Relaxed surfaces of Tc2As3 (P-1)

Miller indices refer to the conventional cell with roughly a = 6.6 Å, b = 6.6 Å, c = 8.0 Å, alpha = 95.7°, beta = 102.0°, gamma = 104.3°. A slab's termination, or an adsorbate's site, needn't be the most stable one. Unless it was free, the lattice is the bulk crystal's, which may come from another functional.

A (01-1) slab (24 As and 16 Tc atoms), relaxed in r2SCAN:
40
Lattice="6.6502 0 0 3.2926 9.3307 0 0 0 23.3107" pbc="T T F"
As 5.784 4.255 7.084
As 4.183 6.881 7.107
As 2.506 4.138 7.155
As 7.441 7.129 7.385
As 4.186 1.05 7.667
As 0.799 1.315 7.752
Tc 9.332 8.697 8.033
Tc 5.587 8.761 8.08
Tc 4.262 3.438 8.886
Tc 7.346 3.553 8.89
Tc 2.638 5.835 8.916
Tc 5.636 5.895 8.947
Tc 4.34 0.573 10.101
Tc 0.614 0.605 10.172
As 9.12 7.964 10.332
As 5.772 8.158 10.342
As 2.475 2.273 10.386
As 5.816 2.52 10.646
As 7.473 5.313 10.577
As 4.125 5.148 10.693
As 4.15 0.599 12.618
As 0.803 0.435 12.734
As 2.46 3.228 12.665
As 5.801 3.475 12.925
As 5.797 6.921 12.969
As 9.099 7.114 12.978
Tc 7.662 5.143 13.138
Tc 3.936 5.175 13.21
Tc 0.93 2.195 14.421
Tc 4.014 2.31 14.425
Tc 5.932 9.183 14.364
Tc 8.93 9.243 14.394
Tc 5.982 6.317 15.23
Tc 8.887 6.381 15.278
As 7.477 4.433 15.558
As 4.09 4.697 15.644
As 4.128 7.95 15.926
As 2.492 1.493 16.226
As 5.77 1.61 16.156
As 7.386 8.197 16.204
